Relaxed structures from a DFT study of the fcc Cu(111) / 3 atomic planes of Ta-terminated rock-salt TaN(111) / fcc Cu(111) junction

They can include metastable forms and reference structures, such as a clean host or a free molecule. Learned potentials proposed many of the starting structures, and made any amorphous part.

The stack (Cu128N9Ta18), relaxed in r2SCAN under constraints:
155
Lattice="9.1866 0 0 -4.5933 7.9558 0 0 0 37" pbc="T T F"
Cu 7.743 0.141 6.5
Cu 5.27 0.753 6.5
Cu 2.796 1.365 6.5
Cu 0.323 1.977 6.5
Cu 7.036 2.589 6.5
Cu 4.563 3.201 6.5
Cu 2.09 3.813 6.5
Cu -0.384 4.425 6.5
Cu -2.857 5.037 6.5
Cu 3.856 5.649 6.5
Cu 1.383 6.261 6.5
Cu -1.09 6.873 6.5
Cu -3.563 7.485 6.5
Cu 3.856 0.345 8.553
Cu 1.383 0.957 8.553
Cu 8.096 1.569 8.553
Cu 5.623 2.181 8.553
Cu 3.15 2.793 8.553
Cu 0.676 3.405 8.553
Cu -1.797 4.017 8.553
Cu 4.916 4.629 8.553
Cu 2.443 5.241 8.553
Cu -0.03 5.853 8.553
Cu -2.504 6.465 8.553
Cu 4.21 7.077 8.553
Cu 1.736 7.689 8.553
Cu -0.035 0.545 10.587
Cu 6.704 1.183 10.594
Cu 4.211 1.762 10.613
Cu 1.743 2.339 10.595
Cu -0.731 2.994 10.596
Cu 5.968 3.609 10.614
Cu 3.493 4.208 10.613
Cu 1.027 4.811 10.591
Cu -1.46 5.438 10.589
Cu 5.228 6.059 10.593
Cu 2.782 6.669 10.596
Cu 0.328 7.281 10.589
Cu -2.156 7.872 10.593
Cu 7.766 0.117 12.645
Cu 5.388 0.767 12.625
Cu 2.042 3.685 12.626
Cu -0.418 4.465 12.633
Cu -2.946 5.127 12.625
Cu 1.347 6.201 12.629
Cu -1.039 6.862 12.622
Cu -3.569 7.518 12.641
Cu 2.846 1.275 12.694
Cu 0.283 1.963 12.652
Cu 7.067 2.671 12.697
Cu 4.555 3.192 12.669
Cu 3.755 5.632 12.694
Cu 4.334 0.219 14.685
Cu 5.722 2.3 14.746
Cu 3.216 2.604 14.744
Cu 0.181 3.407 14.737
Cu -1.966 4.475 14.692
Cu 4.73 4.634 14.748
Cu 2.124 4.863 14.688
Cu -2.287 6.882 14.696
Cu 1.989 7.27 14.703
Cu 1.306 1.157 14.763
Cu 7.948 1.408 14.761
Cu 4.412 7.017 14.753
Ta -0.044 5.854 16.513
Ta -0.041 0.525 16.934
Ta 3.024 0.563 16.855
Ta 6.031 0.58 16.869
Ta -1.628 3.147 16.865
Ta 1.569 3.181 16.875
Ta 4.545 3.162 16.939
Ta -3.122 5.801 16.859
Ta 3.045 5.853 16.855
N -0.026 2.35 18.04
N -1.49 4.997 17.965
N 1.408 5.028 17.964
N -3.031 7.588 18.1
N -0.043 7.61 18.102
N 2.945 7.632 18.104
N 3.099 2.237 18.241
N 5.997 2.268 18.24
N 4.533 4.915 18.165
Ta 1.462 1.411 19.349
Ta 7.629 1.464 19.346
Ta -0.038 4.103 19.265
Ta 2.938 4.084 19.329
Ta 6.135 4.118 19.34
Ta -1.524 6.685 19.335
Ta 1.483 6.702 19.35
Ta 4.548 6.74 19.271
Ta 4.551 1.41 19.691
Cu 5.746 5.857 21.444
Cu 3.201 6.107 21.441
Cu 0.095 0.248 21.452
Cu 6.794 0.382 21.509
Cu 2.383 2.402 21.516
Cu -0.223 2.63 21.457
Cu 6.473 2.79 21.513
Cu 4.326 3.858 21.468
Cu 1.291 4.661 21.46
Cu -1.215 4.964 21.458
Cu 0.173 7.046 21.52
Cu -2.075 7.951 21.501
Cu 0.752 1.633 23.51
Cu -0.048 4.073 23.536
Cu -2.56 4.594 23.508
Cu 1.662 5.991 23.51
Cu 5.546 0.403 23.582
Cu 3.161 1.064 23.576
Cu 7.454 2.138 23.58
Cu 4.926 2.801 23.572
Cu 2.466 3.58 23.578
Cu 4.225 5.302 23.552
Cu -0.88 6.499 23.58
Cu -3.259 7.148 23.559
Cu 3.483 7.703 23.563
Cu 1.725 0.596 25.608
Cu 8.466 1.206 25.611
Cu 5.967 1.827 25.615
Cu 3.48 2.454 25.614
Cu 1.015 3.057 25.592
Cu -1.46 3.656 25.591
Cu 5.239 4.271 25.608
Cu 2.764 4.926 25.609
Cu 0.296 5.503 25.591
Cu -2.196 6.082 25.611
Cu 4.543 6.72 25.617
Cu 2.07 7.349 25.611
Cu -0.414 7.94 25.616
Cu 0.298 0.189 27.651
Cu 7.011 0.8 27.651
Cu 4.538 1.412 27.651
Cu 2.064 2.024 27.651
Cu -0.409 2.636 27.651
Cu 6.304 3.248 27.651
Cu 3.831 3.86 27.651
Cu 1.358 4.472 27.651
Cu -1.116 5.084 27.651
Cu 5.598 5.696 27.651
Cu 3.124 6.308 27.651
Cu 0.651 6.92 27.651
Cu -1.822 7.532 27.651
Cu 5.598 0.393 29.704
Cu 3.124 1.004 29.704
Cu 0.651 1.616 29.704
Cu 7.364 2.228 29.704
Cu 4.891 2.84 29.704
Cu 2.418 3.452 29.704
Cu -0.056 4.064 29.704
Cu -2.529 4.676 29.704
Cu 4.184 5.288 29.704
Cu 1.711 5.9 29.704
Cu -0.762 6.512 29.704
Cu -3.236 7.124 29.704
Cu 3.478 7.736 29.704

The stack (Cu128N9Ta18), relaxed in r2SCAN under constraints:
155
Lattice="9.1866 0 0 -4.5933 7.9558 0 0 0 37" pbc="T T F"
Cu 5.3 0.204 6.5
Cu 2.827 0.816 6.5
Cu 0.353 1.428 6.5
Cu 7.067 2.04 6.5
Cu 4.593 2.652 6.5
Cu 2.12 3.264 6.5
Cu -0.353 3.876 6.5
Cu 6.36 4.488 6.5
Cu 3.887 5.1 6.5
Cu 1.413 5.712 6.5
Cu -1.06 6.324 6.5
Cu -3.533 6.936 6.5
Cu 3.18 7.548 6.5
Cu 1.413 0.408 8.553
Cu 8.127 1.02 8.553
Cu 5.653 1.632 8.553
Cu 3.18 2.244 8.553
Cu 0.707 2.856 8.553
Cu -1.767 3.468 8.553
Cu 4.947 4.08 8.553
Cu 2.473 4.692 8.553
Cu 0 5.304 8.553
Cu -2.473 5.916 8.553
Cu 4.24 6.528 8.553
Cu 1.767 7.14 8.553
Cu -0.707 7.752 8.553
Cu 4.589 7.947 10.55
Cu 6.689 0.606 10.595
Cu 4.224 1.221 10.615
Cu 1.776 1.842 10.598
Cu -0.719 2.447 10.587
Cu 6.002 3.039 10.613
Cu 3.537 3.672 10.614
Cu 1.061 4.282 10.611
Cu -1.419 4.877 10.61
Cu 5.299 5.48 10.598
Cu 2.816 6.1 10.59
Cu 0.338 6.726 10.61
Cu -2.113 7.339 10.59
Cu 0.355 1.397 12.572
Cu -3.564 6.93 12.574
Cu 3.191 7.556 12.571
Cu 5.268 0.223 12.684
Cu 2.781 0.781 12.696
Cu 7.099 2.005 12.682
Cu 4.582 2.644 12.679
Cu 2.15 3.267 12.689
Cu -0.313 3.846 12.658
Cu 6.341 4.437 12.687
Cu 3.873 5.138 12.694
Cu 1.396 5.758 12.666
Cu -1.108 6.281 12.66
Cu 9.181 -0.001 14.611
Cu 5.741 1.74 14.741
Cu 0.785 2.541 14.663
Cu -1.663 3.452 14.718
Cu 2.373 4.768 14.736
Cu -0.023 5.28 14.733
Cu -2.782 5.979 14.658
Cu 1.996 7.368 14.666
Cu -0.73 7.627 14.727
Cu 3.217 2.074 14.758
Cu 4.771 4.109 14.754
Ta 4.556 6.195 16.648
Ta 1.539 0.833 16.654
Ta 7.677 0.924 16.661
Ta 4.607 0.874 16.906
Ta -0.035 3.546 16.867
Ta 3.056 3.527 16.908
Ta 6.124 3.536 16.899
Ta -1.524 6.183 16.869
Ta 1.497 6.192 16.868
N 9.159 0.03 17.967
N 1.501 2.593 18.013
N 6.045 5.337 18.044
N 3.065 5.357 18.037
N 3.032 0 18.077
N 6.188 0.048 18.072
N 4.605 2.639 18.131
N 7.639 2.604 18.108
N -0.006 5.295 18.124
Ta -3.118 7.099 19.245
Ta 0.006 1.79 19.324
Ta 3.005 1.755 19.328
Ta 1.542 4.409 19.292
Ta 4.539 4.439 19.341
Ta -1.574 4.454 19.303
Ta 0.014 7.069 19.331
Ta 3.093 7.079 19.308
Ta 6.104 1.762 19.455
Cu -1.857 6.22 21.42
Cu 4.136 0.353 21.545
Cu 1.701 0.582 21.472
Cu 8.39 0.768 21.549
Cu 3.888 2.774 21.523
Cu 1.358 2.955 21.471
Cu -1.063 3.24 21.498
Cu 5.884 4.24 21.542
Cu 2.888 5.017 21.476
Cu 0.368 5.328 21.468
Cu 4.777 6.488 21.473
Cu 1.805 7.312 21.512
Cu 6.15 1.795 21.918
Cu 0.478 0.11 23.618
Cu 2.297 1.985 23.565
Cu -0.177 2.506 23.621
Cu 4.049 3.916 23.632
Cu 1.531 4.425 23.567
Cu -0.966 4.992 23.55
Cu 5.806 5.675 23.61
Cu 3.266 6.312 23.569
Cu 0.725 6.866 23.624
Cu -1.674 7.5 23.6
Cu 4.678 1.407 23.749
Cu 7.177 0.703 23.754
Cu 6.53 3.23 23.758
Cu 0.118 4.018 25.65
Cu 5.756 0.332 25.722
Cu 3.277 0.949 25.703
Cu 0.844 1.567 25.678
Cu 7.558 2.18 25.723
Cu 5.057 2.817 25.723
Cu 2.591 3.412 25.655
Cu -2.353 4.656 25.709
Cu 4.354 5.268 25.678
Cu 1.881 5.854 25.654
Cu -0.605 6.452 25.674
Cu -3.06 7.08 25.687
Cu 3.669 7.68 25.709
Cu 1.878 0.543 27.737
Cu -0.595 1.155 27.737
Cu 6.118 1.767 27.737
Cu 3.645 2.379 27.737
Cu 1.172 2.991 27.737
Cu -1.302 3.603 27.737
Cu 5.412 4.215 27.737
Cu 2.938 4.827 27.737
Cu 0.465 5.439 27.737
Cu -2.008 6.051 27.737
Cu 4.705 6.663 27.737
Cu 2.232 7.275 27.737
Cu -0.242 7.887 27.737
Cu 0.465 0.135 29.79
Cu 7.178 0.747 29.79
Cu 4.705 1.359 29.79
Cu 2.232 1.971 29.79
Cu -0.242 2.583 29.79
Cu 6.472 3.195 29.79
Cu 3.998 3.807 29.79
Cu 1.525 4.419 29.79
Cu -0.948 5.031 29.79
Cu 5.765 5.643 29.79
Cu 3.292 6.255 29.79
Cu 0.818 6.867 29.79
Cu -1.655 7.479 29.79

One of the parted halves (Cu65N9Ta18), relaxed in r2SCAN with the first 26 atoms held:
92
Lattice="9.1866 0 0 -4.5933 7.9558 0 0 0 37" pbc="T T F"
Cu 5.3 0.204 6.5
Cu 2.827 0.816 6.5
Cu 0.353 1.428 6.5
Cu 7.067 2.04 6.5
Cu 4.593 2.652 6.5
Cu 2.12 3.264 6.5
Cu -0.353 3.876 6.5
Cu 6.36 4.488 6.5
Cu 3.887 5.1 6.5
Cu 1.413 5.712 6.5
Cu -1.06 6.324 6.5
Cu -3.533 6.936 6.5
Cu 3.18 7.548 6.5
Cu 1.413 0.408 8.553
Cu 8.127 1.02 8.553
Cu 5.653 1.632 8.553
Cu 3.18 2.244 8.553
Cu 0.707 2.856 8.553
Cu -1.767 3.468 8.553
Cu 4.947 4.08 8.553
Cu 2.473 4.692 8.553
Cu 0 5.304 8.553
Cu -2.473 5.916 8.553
Cu 4.24 6.528 8.553
Cu 1.767 7.14 8.553
Cu -0.707 7.752 8.553
Cu 9.162 0.001 10.612
Cu 6.731 0.617 10.582
Cu 4.25 1.231 10.566
Cu 1.741 1.839 10.582
Cu -0.711 2.44 10.608
Cu 6.02 3.067 10.612
Cu 3.531 3.663 10.632
Cu 1.06 4.253 10.611
Cu -1.417 4.863 10.581
Cu 5.295 5.502 10.633
Cu 2.821 6.11 10.632
Cu 0.356 6.704 10.566
Cu -2.145 7.34 10.566
Cu 5.339 0.162 12.535
Cu 2.83 0.862 12.535
Cu -1.117 6.295 12.532
Cu 0.346 1.454 12.69
Cu 7.093 2.015 12.691
Cu 4.693 2.651 12.656
Cu 2.144 3.21 12.716
Cu -0.387 3.849 12.687
Cu 6.381 4.528 12.72
Cu 3.881 5.092 12.706
Cu 1.363 5.611 12.657
Cu -3.596 7.015 12.658
Cu 3.122 7.537 12.72
Cu -0.712 7.737 14.362
Cu 1.632 0.782 14.757
Cu 8.309 0.962 14.842
Cu 5.868 1.228 14.758
Cu 3.596 2.224 14.758
Cu 0.641 3.032 14.839
Cu -1.909 3.315 14.84
Cu 5.047 4.19 14.796
Cu 2.522 4.519 14.795
Cu -0.456 5.296 14.755
Cu -2.689 6.271 14.762
Cu 4.073 6.547 14.797
Cu 1.549 6.761 14.765
Ta -0.719 7.745 16.828
Ta -0.715 2.437 17.04
Ta 2.312 2.462 16.98
Ta 5.38 2.481 16.965
Ta -2.249 5.045 16.982
Ta 0.866 5.094 16.963
Ta 3.875 5.089 16.992
Ta -3.799 7.697 16.968
Ta 2.382 7.762 16.985
N 3.868 1.52 18.144
N -2.21 6.869 18.144
N 0.785 6.882 18.143
N 0.836 1.516 18.186
N 6.893 1.562 18.188
N -0.688 4.243 18.186
N 2.369 4.214 18.238
N 5.387 4.223 18.237
N 3.871 6.832 18.237
Ta 2.358 0.661 19.407
Ta 5.393 0.664 19.406
Ta 8.471 0.679 19.407
Ta 0.807 3.319 19.411
Ta 3.875 3.293 19.424
Ta 6.946 3.32 19.41
Ta -0.714 5.989 19.408
Ta 2.321 5.991 19.423
Ta 5.436 5.988 19.421

One of the parted halves (Cu65), relaxed in r2SCAN with the first 26 atoms held:
65
Lattice="9.1866 0 0 -4.5933 7.9558 0 0 0 37" pbc="T T F"
Cu 7.035 0.279 27.87
Cu 4.561 0.891 27.87
Cu 2.088 1.503 27.87
Cu -0.385 2.115 27.87
Cu 6.328 2.727 27.87
Cu 3.855 3.339 27.87
Cu 1.382 3.951 27.87
Cu -1.092 4.563 27.87
Cu 5.621 5.175 27.87
Cu 3.148 5.787 27.87
Cu 0.675 6.399 27.87
Cu -1.798 7.011 27.87
Cu -4.272 7.623 27.87
Cu 1.735 0.075 29.924
Cu 8.448 0.687 29.924
Cu 5.975 1.299 29.924
Cu 3.501 1.911 29.924
Cu 1.028 2.523 29.924
Cu -1.445 3.135 29.924
Cu 5.268 3.747 29.924
Cu 2.795 4.359 29.924
Cu 0.322 4.971 29.924
Cu -2.152 5.583 29.924
Cu 4.561 6.195 29.924
Cu 2.088 6.807 29.924
Cu -0.385 7.419 29.924
Cu 7.03 0.285 21.745
Cu 4.555 0.897 21.749
Cu 2.083 1.508 21.746
Cu -0.391 2.12 21.749
Cu 6.324 2.733 21.747
Cu 3.85 3.344 21.746
Cu 1.376 3.956 21.747
Cu -1.096 4.568 21.748
Cu 5.617 5.181 21.745
Cu 3.143 5.793 21.745
Cu 0.669 6.404 21.747
Cu -1.804 7.016 21.747
Cu -4.277 7.629 21.747
Cu 1.731 0.08 23.776
Cu 8.444 0.691 23.777
Cu 5.97 1.304 23.776
Cu 3.496 1.916 23.777
Cu 1.023 2.528 23.776
Cu -1.449 3.139 23.778
Cu 5.266 3.753 23.776
Cu 2.792 4.363 23.776
Cu 0.318 4.976 23.777
Cu -2.156 5.587 23.776
Cu 4.557 6.2 23.776
Cu 2.083 6.813 23.775
Cu -0.39 7.423 23.776
Cu 3.146 0.485 25.824
Cu 0.672 1.097 25.824
Cu 7.384 1.71 25.823
Cu 4.912 2.323 25.823
Cu 2.438 2.934 25.824
Cu -0.036 3.545 25.823
Cu 6.679 4.159 25.824
Cu 4.207 4.769 25.824
Cu 1.732 5.381 25.823
Cu -0.742 5.993 25.824
Cu -3.214 6.605 25.824
Cu 3.498 7.217 25.824
Cu 1.025 7.829 25.824
